Relaxed structures from a DFT study of a Si dangling bond (backed by three N) near the interface of Si3N4 on the polar faces of GaN

They can include metastable forms and reference structures, such as a clean host or a free molecule. Learned potentials proposed many of the starting structures, and made any amorphous part.

A reaction's end (Ga75H23N146Si50), relaxed in r2SCAN:
294
Lattice="11.4786 0 0 -0.4415 11.4701 0 -0.2932 -0.2245 23.9293" pbc="T T T"
H 7.247 10.304 0.023
N 10.158 1.236 0.445
N 0.032 6.634 0.547
N 9.181 4.409 0.687
N 1.685 0.437 0.84
N 6.991 1.971 0.796
N 3.837 2.719 0.841
N 0.76 3.571 0.839
N 6.13 4.985 0.764
N 2.167 8.861 0.83
N 10.538 9.64 0.782
N 4.301 11.096 0.783
N 3.056 5.781 0.863
N 8.303 7.36 0.928
N 5.264 8.084 0.892
N 7.417 10.409 1.012
Ga 8.736 2.503 1.252
Ga 10.134 7.845 1.348
Ga 9.232 10.977 1.317
Ga 6.528 0.278 1.447
Ga 0.402 1.683 1.359
Ga 5.691 3.176 1.408
Ga 10.948 4.88 1.42
Ga 4.751 6.266 1.412
Ga 1.784 7.034 1.365
Ga 0.841 10.187 1.384
Ga 3.371 0.906 1.456
Ga 2.582 4.091 1.465
Ga 7.844 5.565 1.46
Ga 3.916 9.343 1.492
Ga 6.997 8.619 1.559
N 0.356 1.746 3.336
N 8.796 2.509 3.269
N 10.967 4.838 3.34
N 10.106 7.852 3.31
N 9.22 10.943 3.296
N 6.533 0.202 3.4
N 3.474 0.953 3.405
N 5.654 3.265 3.368
N 2.57 4.008 3.407
N 7.875 5.554 3.38
N 4.815 6.322 3.382
N 1.693 7.095 3.35
N 3.91 9.369 3.41
N 0.815 10.128 3.359
N 7.002 8.618 3.462
Ga 1.681 0.455 3.987
Ga 10.091 1.242 3.99
Ga 7.012 2.001 3.959
Ga 3.901 2.739 4.027
Ga 0.803 3.514 3.997
Ga 9.21 4.272 3.982
Ga 6.102 5.035 4.019
Ga 3.025 5.812 3.982
Ga -0.051 6.607 4.015
Ga 8.351 7.34 4.016
Ga 2.122 8.867 4.02
Ga 10.531 9.652 3.974
Ga 7.456 10.433 4.005
Ga 5.229 8.088 4.057
Ga 4.344 11.162 4.055
N 7.009 1.992 5.93
N 9.216 4.28 5.932
N 3.024 5.81 5.946
N 10.53 9.653 5.934
N 1.689 0.462 5.959
N 10.094 1.228 5.954
N 3.904 2.748 5.977
N 0.81 3.515 5.952
N 6.116 5.038 5.96
N -0.065 6.588 5.961
N 8.344 7.349 5.956
N 5.228 8.101 5.99
N 2.131 8.881 5.968
N 7.455 10.419 5.957
N 4.345 11.165 5.998
Ga 6.561 0.214 6.598
Ga 3.447 0.97 6.62
Ga 0.381 1.736 6.621
Ga 8.764 2.497 6.585
Ga 5.675 3.249 6.591
Ga 2.579 4.029 6.598
Ga 10.981 4.794 6.589
Ga 7.885 5.558 6.563
Ga 4.786 6.305 6.599
Ga 1.714 7.091 6.591
Ga 10.104 7.883 6.599
Ga 7.005 8.63 6.576
Ga 3.896 9.376 6.611
Ga 0.81 10.156 6.619
Ga 9.217 10.916 6.608
N 8.762 2.502 8.537
N 5.67 3.242 8.542
N 10.996 4.796 8.54
N 7.883 5.571 8.499
N 4.792 6.294 8.545
N 1.722 7.095 8.532
N 10.111 7.911 8.547
N 6.999 8.633 8.519
N 6.551 0.2 8.56
N 3.449 0.972 8.575
N 0.391 1.731 8.593
N 2.581 4.024 8.555
N 3.895 9.362 8.55
N 0.819 10.153 8.59
N 9.217 10.914 8.569
Ga 9.208 4.306 9.126
Ga -0.05 6.608 9.133
Ga 8.338 7.36 9.12
Ga 5.237 8.088 9.14
Ga 10.089 1.232 9.193
Ga 6.996 1.985 9.188
Ga 3.901 2.755 9.215
Ga 0.837 3.517 9.235
Ga 6.132 5.022 9.157
Ga 3.017 5.806 9.196
Ga 2.137 8.865 9.222
Ga 7.446 10.402 9.188
Ga 4.322 11.147 9.176
Ga 1.71 0.447 9.281
Ga 10.549 9.685 9.283
N 8.349 7.382 11.035
N 10.067 1.247 11.133
N 9.205 4.346 11.05
N 6.146 4.99 11.108
N 3.01 5.807 11.141
N -0.052 6.645 11.05
N 5.25 8.052 11.076
N 4.282 11.099 11.112
N 6.997 1.967 11.157
N 3.901 2.761 11.169
N 0.834 3.528 11.23
N 2.151 8.838 11.179
N 7.433 10.399 11.157
N 1.722 0.431 11.262
N 10.558 9.747 11.316
Ga 10.973 4.875 11.638
Ga 6.48 0.162 11.717
Ga 8.779 2.569 11.696
Ga 7.876 5.627 11.716
Ga 4.802 6.257 11.703
Ga 10.097 7.902 11.731
Ga 7.003 8.591 11.703
Ga 3.937 9.288 11.75
Ga 0.355 1.714 11.848
Ga 5.671 3.223 11.777
Ga 1.681 7.056 11.815
Ga 3.493 0.969 11.863
Ga 2.607 4.055 11.915
Ga 9.131 11.004 11.866
Ga 0.933 10.109 12.009
H 3.756 1.121 13.442
H 0.213 1.512 13.384
N 6.109 0.003 13.55
N 8.958 2.953 13.548
N 10.822 5.206 13.565
N 8.098 5.774 13.631
N 5.019 6.105 13.6
N 10.004 7.822 13.629
N 6.989 8.28 13.593
N 1.411 7.129 13.738
N 4.066 8.685 13.744
N 2.952 4.277 13.787
N 9.031 -0.006 13.934
N 5.579 3.14 13.87
H 0.008 4.537 13.988
N 1.57 9.814 13.96
H 6.549 3.394 14.093
Si 9.186 4.578 14.06
Si 8.408 7.419 14.149
H 4.27 9.623 14.126
Si 5.501 7.612 14.196
Si 4.548 4.655 14.349
Si -0.208 6.841 14.264
H 0.476 2.632 14.444
Si 2.39 8.338 14.48
H 9.327 10.963 14.482
Si 5.604 1.333 14.58
Si 6.964 11.176 14.621
Si 8.847 1.715 14.708
N 0.574 3.382 15.133
N 7.265 1.378 15.281
Si 2.183 3.906 15.258
Si 0.892 10.587 15.256
N 1.517 0.793 15.509
N 9.31 4.362 15.716
N 10.667 10.632 15.684
N 3.36 2.727 15.842
N 4.655 0.45 15.9
N 10.106 1.834 15.909
N 5.698 7.642 15.909
N 8.47 7.859 15.857
N 6.59 10.172 15.927
N -0.386 6.798 16.016
N 4.65 4.837 16.082
Si 10.659 3.449 16.166
N 2.807 8.037 16.168
Si -0.105 0.792 16.285
Si 3.016 1.166 16.279
H 9.126 5.132 16.341
H 7.314 4.026 16.45
H 6.764 4.521 16.436
N 1.932 5.256 16.385
Si 7.04 8.586 16.445
Si 9.804 7.586 16.9
Si 4.375 7.92 16.902
N 1.287 10.017 16.899
Si 5.269 10.86 16.919
Si 4.505 3.339 16.985
H 6.385 2.058 17.081
Si 3.414 5.398 17.205
Si 0.49 5.752 17.154
Si -0.364 10.189 17.305
N 4.249 9.57 17.532
N 11.089 4.195 17.62
Si 2.512 9.159 17.607
N 5.647 2.341 17.73
N 2.584 1.345 17.928
H 6.788 6.097 17.884
N 10.299 8.911 17.948
N -0.147 0.308 18.009
N 9.394 6.429 18.088
N 4.049 6.695 18.104
N 6.847 0.119 18.176
N 3.464 4.002 18.199
N 7.087 8.766 18.158
H 2.039 0.603 18.339
N 0.602 6.743 18.592
H 8.734 2.13 18.665
Si 7.924 5.996 18.808
Si 2.656 2.723 18.94
Si 7.367 10.36 18.885
Si 10.06 3.88 19.048
N 9.639 2.2 19.124
Si 5.898 1.266 19.155
N 8.347 4.422 19.33
N 2.105 8.845 19.342
Si 10.36 0.68 19.424
Si 10.563 6.508 19.375
N 8.975 10.669 19.51
Si 6.502 8.121 19.725
Si 10.106 9.293 19.651
Si 4.271 6.272 19.826
Si 1.602 7.264 19.947
N 4.968 -0.073 19.956
N 1.285 3.019 19.971
N 3.802 2.298 20.124
N 10.92 4.972 20.078
N 5.423 4.896 20.164
N 2.561 5.855 20.278
N 7.5 6.861 20.264
N 9.898 7.766 20.323
N 4.893 7.918 20.274
N 6.636 9.752 20.322
N 6.393 2.467 20.368
Si 7.111 4.03 20.435
N 2.136 0.315 20.515
Si 1.116 4.648 20.615
N -0.032 9.885 20.605
Si 1.714 10.059 20.59
Si 3.769 0.738 20.801
Si 4.889 3.364 20.755
Si 4.776 9.731 20.809
N 10.983 0.931 21.142
Si 1.124 1.593 21.062
H -0.391 10.698 21.121
Si 8.695 7.374 21.48
H 0.162 8.231 21.527
N 0.702 7.366 21.568
N 3.133 9.871 21.684
Si 7.258 10.096 21.921
N 8.357 0.288 22.15
N 7.362 4.298 22.173
N 0.769 4.828 22.325
N 8.209 8.752 22.327
N 4.514 3.636 22.415
N 9.545 6.027 22.37
N 5.527 10.144 22.409
H 7.557 0.827 22.502
N 4.074 0.938 22.476
Si 9.799 1.259 22.503
N 1.672 2.299 22.543
N 10.118 3.034 22.523
H 5.494 6.119 22.562
Si -0.164 6.238 22.655
Si 8.967 4.396 22.839
Si 5.785 4.722 22.943
Si 3.425 2.405 23.049
Si 0.377 3.352 23.047
Si 4.048 10.826 22.963
H 1.932 8.635 23.737
H 10.171 9.4 23.691
H 7.955 7.289 23.846
H 5.01 7.915 23.802

A reaction's end (Ga75H23N146Si50), relaxed in HSE06:
294
Lattice="11.4786 0 0 -0.4415 11.4701 0 -0.2932 -0.2245 23.9293" pbc="T T T"
H 7.253 10.292 0.029
N 10.165 1.226 0.451
N 0.034 6.625 0.546
N 9.187 4.4 0.688
N 6.998 1.96 0.821
N 3.843 2.709 0.843
N 0.765 3.562 0.84
N 6.136 4.976 0.766
N 2.171 8.853 0.842
N 10.543 9.631 0.796
N 4.308 11.083 0.782
N 1.69 0.428 0.865
N 3.06 5.772 0.888
N 8.309 7.353 0.935
N 5.27 8.074 0.905
N 7.422 10.397 1.017
Ga 8.743 2.495 1.258
Ga 9.235 10.967 1.326
Ga 0.407 1.676 1.366
Ga 5.695 3.168 1.414
Ga 10.954 4.87 1.419
Ga 4.758 6.256 1.422
Ga 1.785 7.025 1.372
Ga 10.139 7.836 1.357
Ga 0.845 10.178 1.4
Ga 6.534 0.265 1.454
Ga 3.38 0.897 1.459
Ga 2.586 4.078 1.471
Ga 7.849 5.557 1.462
Ga 3.921 9.333 1.5
Ga 7.004 8.61 1.569
N 0.359 1.738 3.343
N 8.803 2.501 3.276
N 10.971 4.828 3.341
N 10.111 7.841 3.319
N 9.224 10.933 3.305
N 6.538 0.19 3.408
N 3.481 0.943 3.41
N 5.658 3.256 3.374
N 2.574 3.995 3.413
N 7.88 5.544 3.383
N 4.821 6.312 3.392
N 1.696 7.085 3.358
N 3.915 9.359 3.419
N 0.819 10.118 3.372
N 7.008 8.607 3.472
Ga 1.687 0.447 3.99
Ga 10.096 1.232 3.998
Ga 7.017 1.991 3.961
Ga 3.906 2.729 4.033
Ga 0.807 3.505 4.002
Ga 9.216 4.263 3.986
Ga 6.108 5.025 4.026
Ga 3.029 5.801 3.984
Ga -0.048 6.596 4.022
Ga 8.356 7.329 4.023
Ga 2.127 8.856 4.028
Ga 10.535 9.642 3.983
Ga 7.461 10.422 4.014
Ga 5.234 8.078 4.064
Ga 4.349 11.152 4.062
N 7.013 1.981 5.934
N 9.22 4.269 5.938
N 10.533 9.642 5.942
N 1.693 0.451 5.964
N 10.098 1.218 5.961
N 3.908 2.737 5.983
N 0.814 3.505 5.958
N 6.121 5.027 5.967
N 3.028 5.8 5.95
N -0.061 6.577 5.968
N 8.348 7.338 5.964
N 5.232 8.09 5.998
N 2.136 8.869 5.976
N 7.46 10.408 5.966
N 4.349 11.153 6.005
Ga 6.566 0.203 6.604
Ga 3.452 0.959 6.625
Ga 0.385 1.725 6.625
Ga 8.768 2.487 6.589
Ga 5.68 3.238 6.596
Ga 2.583 4.018 6.601
Ga 10.985 4.783 6.595
Ga 7.89 5.547 6.57
Ga 4.789 6.293 6.604
Ga 1.719 7.079 6.597
Ga 10.108 7.872 6.606
Ga 7.009 8.619 6.583
Ga 3.9 9.365 6.618
Ga 0.814 10.145 6.623
Ga 9.221 10.905 6.616
N 8.765 2.491 8.542
N 5.674 3.231 8.547
N 10.999 4.785 8.546
N 7.887 5.559 8.507
N 1.725 7.082 8.538
N 7.003 8.621 8.527
N 6.555 0.189 8.566
N 3.453 0.959 8.58
N 0.395 1.721 8.597
N 2.585 4.013 8.56
N 4.795 6.282 8.551
N 10.114 7.898 8.555
N 3.899 9.35 8.557
N 0.822 10.141 8.594
N 9.22 10.902 8.577
Ga 9.212 4.294 9.132
Ga -0.047 6.597 9.139
Ga 8.341 7.348 9.127
Ga 5.241 8.075 9.146
Ga 10.093 1.222 9.196
Ga 6.999 1.974 9.193
Ga 3.905 2.744 9.218
Ga 0.841 3.507 9.238
Ga 6.135 5.011 9.162
Ga 3.02 5.794 9.202
Ga 2.14 8.853 9.225
Ga 7.449 10.391 9.195
Ga 4.327 11.135 9.182
Ga 1.713 0.435 9.282
Ga 10.552 9.672 9.288
N 8.351 7.369 11.042
N 10.07 1.236 11.136
N 9.209 4.333 11.057
N 6.15 4.976 11.114
N 3.013 5.797 11.148
N -0.05 6.632 11.058
N 5.254 8.038 11.084
N 4.289 11.084 11.119
N 7 1.956 11.162
N 3.905 2.749 11.173
N 0.838 3.519 11.232
N 2.153 8.826 11.183
N 7.435 10.387 11.166
N 1.725 0.418 11.26
N 10.56 9.734 11.322
Ga 10.976 4.862 11.644
Ga 6.484 0.152 11.724
Ga 8.782 2.557 11.701
Ga 7.881 5.614 11.721
Ga 4.806 6.242 11.711
Ga 10.098 7.888 11.737
Ga 7.006 8.577 11.711
Ga 0.361 1.704 11.844
Ga 5.673 3.21 11.781
Ga 1.683 7.046 11.82
Ga 3.939 9.273 11.752
Ga 3.496 0.954 11.863
Ga 2.612 4.044 11.919
Ga 9.135 10.994 11.866
Ga 0.936 10.098 12.01
H 3.74 1.103 13.445
H 0.222 1.503 13.387
N 6.117 0.011 13.56
N 8.962 2.942 13.553
N 10.827 5.191 13.573
N 8.104 5.758 13.635
N 5.026 6.085 13.608
N 10.002 7.804 13.634
N 6.99 8.26 13.601
N 1.408 7.124 13.743
N 4.065 8.667 13.748
N 2.953 4.269 13.795
N 9.034 -0.009 13.946
N 5.579 3.124 13.883
H 0.01 4.525 13.999
N 1.571 9.804 13.966
H 6.546 3.382 14.103
Si 9.193 4.565 14.063
H 4.273 9.6 14.132
Si 8.408 7.4 14.156
Si 5.501 7.594 14.201
Si -0.21 6.827 14.268
Si 4.546 4.638 14.359
H 0.487 2.622 14.463
Si 2.389 8.329 14.486
H 9.329 10.964 14.494
Si 5.619 1.333 14.596
Si 6.969 11.177 14.632
Si 8.857 1.708 14.717
N 0.582 3.374 15.147
N 7.275 1.372 15.295
Si 2.19 3.904 15.27
Si 0.901 10.579 15.263
N 1.527 0.784 15.519
N 9.308 4.346 15.721
N 10.678 10.63 15.688
N 3.365 2.725 15.847
N 4.664 0.454 15.906
N 10.119 1.827 15.913
N 5.699 7.634 15.913
N 8.47 7.846 15.863
N 6.593 10.166 15.932
N -0.389 6.784 16.019
N 4.647 4.828 16.091
Si 10.663 3.442 16.171
N 2.81 8.03 16.174
Si -0.091 0.786 16.291
Si 3.026 1.164 16.286
H 9.136 5.12 16.342
N 1.932 5.248 16.399
Si 7.041 8.579 16.445
H 7.32 4.031 16.494
H 6.761 4.518 16.477
Si 9.806 7.575 16.904
Si 4.38 7.916 16.905
N 1.291 10.009 16.903
Si 5.274 10.856 16.923
Si 4.505 3.332 16.994
H 6.377 2.038 17.087
Si 3.414 5.392 17.213
Si 0.485 5.742 17.16
Si -0.359 10.183 17.309
N 4.25 9.565 17.527
N 11.085 4.195 17.624
Si 2.516 9.149 17.606
N 5.641 2.326 17.734
N 2.587 1.345 17.931
H 6.794 6.099 17.895
N 10.302 8.903 17.947
N -0.14 0.3 18.012
N 9.402 6.42 18.095
N 4.051 6.69 18.108
N 6.84 0.113 18.182
N 3.473 3.998 18.211
N 7.088 8.763 18.159
H 2.04 0.604 18.34
N 0.604 6.738 18.593
H 8.732 2.133 18.712
Si 7.933 5.993 18.817
Si 2.667 2.715 18.949
Si 7.367 10.355 18.884
N 9.655 2.2 19.128
Si 10.066 3.88 19.052
Si 5.888 1.263 19.161
N 8.355 4.42 19.341
N 2.113 8.836 19.34
Si 10.369 0.675 19.428
Si 10.57 6.505 19.383
N 8.978 10.666 19.504
Si 10.108 9.289 19.645
Si 6.507 8.116 19.724
Si 4.276 6.267 19.827
Si 1.604 7.255 19.943
N 4.975 -0.083 19.962
N 1.3 3.018 19.98
N 3.819 2.279 20.124
N 10.931 4.969 20.081
N 5.426 4.893 20.178
N 2.564 5.851 20.278
N 7.504 6.855 20.268
N 9.899 7.765 20.325
N 4.899 7.914 20.273
N 6.641 9.745 20.323
N 6.398 2.469 20.366
Si 7.111 4.035 20.441
N 2.14 0.309 20.513
Si 1.125 4.648 20.618
N -0.024 9.88 20.592
Si 1.721 10.052 20.582
Si 3.773 0.719 20.808
Si 4.897 3.353 20.761
Si 4.785 9.728 20.807
N 10.993 0.923 21.147
Si 1.133 1.59 21.064
H -0.381 10.693 21.108
Si 8.697 7.368 21.481
H 0.152 8.212 21.504
N 0.697 7.353 21.554
N 3.142 9.876 21.676
Si 7.266 10.085 21.92
N 8.371 0.272 22.159
N 7.367 4.292 22.178
N 0.774 4.82 22.327
N 8.208 8.74 22.331
N 4.52 3.621 22.418
N 9.548 6.019 22.369
N 5.533 10.137 22.406
H 7.569 0.816 22.492
N 4.076 0.927 22.482
Si 9.81 1.248 22.512
N 1.678 2.293 22.546
N 10.124 3.023 22.531
H 5.491 6.106 22.566
Si -0.165 6.226 22.65
Si 8.972 4.387 22.842
Si 5.789 4.71 22.944
Si 0.381 3.343 23.048
Si 4.056 10.818 22.962
Si 3.43 2.396 23.051
H 10.178 9.391 23.707
H 5.017 7.904 23.817
H 1.933 8.63 23.752
H 7.966 7.287 23.856

A reaction's end (Ga75H23N146Si50), relaxed in HSE06:
294
Lattice="11.4786 0 0 -0.4415 11.4701 0 -0.2932 -0.2245 23.9293" pbc="T T T"
H 7.249 10.301 0.024
N 10.161 1.236 0.445
N 0.03 6.634 0.54
N 9.182 4.41 0.683
N 6.994 1.97 0.815
N 3.839 2.719 0.837
N 0.761 3.571 0.834
N 6.131 4.985 0.76
N 2.167 8.862 0.837
N 10.539 9.641 0.791
N 4.304 11.093 0.777
N 1.686 0.437 0.86
N 3.056 5.781 0.883
N 8.305 7.362 0.929
N 5.266 8.083 0.899
N 7.418 10.406 1.011
Ga 8.739 2.504 1.253
Ga 9.231 10.976 1.32
Ga 6.53 0.275 1.449
Ga 0.403 1.686 1.36
Ga 5.691 3.178 1.408
Ga 10.95 4.88 1.414
Ga 4.753 6.266 1.416
Ga 1.781 7.035 1.366
Ga 10.135 7.845 1.352
Ga 0.841 10.187 1.394
Ga 3.376 0.906 1.453
Ga 2.582 4.088 1.465
Ga 7.845 5.566 1.456
Ga 3.917 9.342 1.494
Ga 7 8.619 1.564
N 0.355 1.747 3.338
N 8.799 2.51 3.27
N 10.967 4.837 3.335
N 10.107 7.851 3.313
N 9.22 10.943 3.3
N 6.534 0.199 3.402
N 3.477 0.952 3.404
N 5.654 3.266 3.369
N 2.57 4.005 3.407
N 7.876 5.554 3.377
N 4.817 6.321 3.386
N 1.692 7.095 3.353
N 3.911 9.368 3.413
N 0.815 10.127 3.366
N 7.004 8.617 3.466
Ga 1.683 0.456 3.984
Ga 10.092 1.242 3.992
Ga 7.013 2 3.955
Ga 3.902 2.738 4.027
Ga 0.803 3.514 3.996
Ga 9.212 4.273 3.98
Ga 6.104 5.034 4.02
Ga 3.025 5.81 3.978
Ga -0.052 6.605 4.016
Ga 8.352 7.338 4.017
Ga 2.123 8.866 4.022
Ga 10.531 9.651 3.977
Ga 7.457 10.432 4.009
Ga 5.23 8.087 4.059
Ga 4.345 11.162 4.056
N 7.009 1.991 5.929
N 9.216 4.279 5.932
N 3.024 5.809 5.945
N 10.529 9.651 5.936
N 1.689 0.461 5.958
N 10.094 1.227 5.955
N 3.904 2.746 5.977
N 0.81 3.515 5.952
N 6.117 5.036 5.961
N -0.065 6.586 5.962
N 8.344 7.347 5.958
N 5.228 8.099 5.992
N 2.132 8.879 5.97
N 7.456 10.417 5.96
N 4.345 11.163 5.999
Ga 6.562 0.213 6.598
Ga 3.448 0.969 6.619
Ga 0.381 1.735 6.619
Ga 8.764 2.497 6.583
Ga 5.676 3.247 6.59
Ga 2.579 4.027 6.596
Ga 10.981 4.792 6.589
Ga 7.886 5.556 6.564
Ga 4.785 6.303 6.598
Ga 1.715 7.088 6.591
Ga 10.104 7.881 6.6
Ga 7.005 8.628 6.577
Ga 3.896 9.374 6.612
Ga 0.81 10.155 6.617
Ga 9.217 10.915 6.61
N 8.761 2.501 8.536
N 5.67 3.24 8.541
N 10.995 4.794 8.541
N 7.883 5.568 8.501
N 4.792 6.292 8.546
N 1.721 7.092 8.532
N 10.11 7.908 8.549
N 6.999 8.63 8.521
N 6.551 0.198 8.56
N 3.449 0.969 8.575
N 0.391 1.73 8.591
N 2.581 4.022 8.554
N 3.895 9.36 8.552
N 0.818 10.15 8.588
N 9.216 10.912 8.571
Ga 9.208 4.304 9.126
Ga -0.051 6.606 9.133
Ga 8.337 7.357 9.121
Ga 5.237 8.085 9.14
Ga 10.089 1.231 9.19
Ga 6.995 1.983 9.187
Ga 3.901 2.753 9.212
Ga 0.837 3.516 9.232
Ga 6.131 5.02 9.156
Ga 3.016 5.803 9.196
Ga 2.136 8.862 9.219
Ga 7.445 10.4 9.189
Ga 4.323 11.144 9.176
Ga 1.709 0.444 9.276
Ga 10.548 9.682 9.282
N 8.348 7.379 11.036
N 10.066 1.245 11.131
N 9.205 4.343 11.051
N 6.146 4.985 11.108
N 3.009 5.806 11.142
N -0.054 6.641 11.052
N 5.25 8.047 11.078
N 4.285 11.093 11.113
N 6.996 1.965 11.156
N 3.901 2.758 11.167
N 0.834 3.528 11.226
N 2.15 8.836 11.177
N 7.432 10.396 11.161
N 1.721 0.427 11.255
N 10.556 9.744 11.316
Ga 10.972 4.871 11.638
Ga 6.48 0.161 11.719
Ga 8.778 2.566 11.695
Ga 7.877 5.624 11.715
Ga 4.802 6.252 11.705
Ga 10.094 7.897 11.731
Ga 7.002 8.586 11.706
Ga 3.935 9.282 11.747
Ga 0.357 1.713 11.838
Ga 5.669 3.219 11.775
Ga 1.679 7.055 11.815
Ga 3.492 0.964 11.857
Ga 2.608 4.053 11.913
Ga 9.131 11.003 11.86
Ga 0.932 10.107 12.004
H 3.737 1.113 13.44
H 0.217 1.513 13.381
N 8.958 2.951 13.547
N 6.113 0.02 13.554
N 10.824 5.201 13.567
N 8.1 5.767 13.629
N 5.021 6.094 13.602
N 9.998 7.813 13.629
N 6.986 8.269 13.595
N 1.404 7.133 13.738
N 4.062 8.676 13.743
N 2.948 4.278 13.789
N 9.03 0 13.94
N 5.575 3.133 13.877
H 0.006 4.535 13.993
N 1.567 9.813 13.96
H 6.543 3.392 14.097
Si 9.189 4.574 14.057
H 4.269 9.609 14.127
Si 8.404 7.409 14.15
Si 5.497 7.603 14.195
Si -0.214 6.837 14.262
Si 4.542 4.647 14.353
H 0.483 2.632 14.457
Si 2.386 8.338 14.48
H 9.325 10.973 14.487
Si 5.614 1.342 14.59
Si 6.965 11.187 14.626
Si 8.852 1.718 14.711
N 0.578 3.383 15.141
N 7.271 1.381 15.289
Si 2.186 3.913 15.264
Si 0.896 10.588 15.257
N 1.523 0.793 15.513
N 9.304 4.354 15.714
N 10.674 10.639 15.683
N 3.362 2.734 15.841
N 4.66 0.463 15.9
N 10.115 1.837 15.907
N 5.695 7.643 15.907
N 8.466 7.856 15.857
N 6.589 10.175 15.926
N -0.393 6.793 16.013
N 4.644 4.837 16.085
Si 10.659 3.451 16.164
N 2.806 8.039 16.169
Si -0.095 0.795 16.285
Si 3.022 1.173 16.28
H 9.13 5.129 16.335
N 1.928 5.257 16.393
Si 7.037 8.589 16.439
H 7.315 4.041 16.493
H 6.757 4.53 16.473
Si 9.802 7.584 16.898
Si 4.376 7.925 16.899
N 1.287 10.019 16.898
Si 5.271 10.866 16.917
Si 4.501 3.341 16.988
H 6.373 2.048 17.081
Si 3.41 5.401 17.207
Si 0.48 5.752 17.154
Si -0.363 10.193 17.303
N 4.246 9.575 17.521
N 11.081 4.204 17.618
Si 2.512 9.159 17.6
N 5.637 2.335 17.728
N 2.583 1.354 17.925
H 6.79 6.109 17.89
N 10.298 8.912 17.941
N -0.144 0.31 18.007
N 9.398 6.429 18.09
N 4.048 6.699 18.102
N 6.836 0.122 18.176
N 3.469 4.007 18.205
N 7.084 8.772 18.154
H 2.035 0.614 18.334
N 0.6 6.748 18.587
H 8.724 2.143 18.714
Si 7.929 6.002 18.811
Si 2.663 2.724 18.943
Si 7.363 10.365 18.879
Si 10.062 3.89 19.046
N 9.65 2.209 19.123
Si 5.884 1.273 19.155
N 8.351 4.429 19.336
N 2.109 8.845 19.335
Si 10.364 0.684 19.422
Si 10.566 6.514 19.377
N 8.974 10.675 19.499
Si 10.104 9.298 19.639
Si 6.503 8.125 19.718
Si 4.272 6.277 19.821
Si 1.6 7.265 19.937
N 4.971 -0.073 19.956
N 1.296 3.027 19.974
N 3.815 2.288 20.118
N 10.927 4.978 20.075
N 5.422 4.902 20.173
N 2.56 5.861 20.272
N 7.5 6.865 20.263
N 9.894 7.775 20.319
N 4.895 7.924 20.267
N 6.637 9.754 20.317
N 6.394 2.479 20.36
Si 7.107 4.044 20.435
N 2.136 0.318 20.507
Si 1.121 4.657 20.612
N -0.028 9.89 20.586
Si 1.717 10.062 20.576
Si 3.769 0.729 20.803
Si 4.893 3.363 20.755
Si 4.78 9.738 20.802
N 10.989 0.933 21.142
Si 1.129 1.599 21.058
H -0.385 10.702 21.103
N 0.693 7.362 21.548
Si 8.694 7.378 21.476
H 0.148 8.221 21.498
N 3.138 9.885 21.67
Si 7.262 10.095 21.915
N 8.367 0.282 22.153
N 7.362 4.301 22.172
N 0.77 4.829 22.321
N 8.204 8.75 22.325
N 4.517 3.631 22.413
N 9.544 6.028 22.363
N 5.529 10.146 22.4
H 7.565 0.824 22.488
N 4.072 0.937 22.476
Si 9.806 1.257 22.507
N 1.674 2.302 22.541
N 10.12 3.032 22.525
H 5.487 6.115 22.56
Si -0.169 6.235 22.644
Si 8.968 4.397 22.837
Si 5.785 4.719 22.938
Si 3.426 2.405 23.045
Si 0.377 3.353 23.042
Si 4.052 10.827 22.956
H 1.929 8.64 23.746
H 10.174 9.401 23.701
H 5.014 7.913 23.812
H 7.962 7.296 23.85
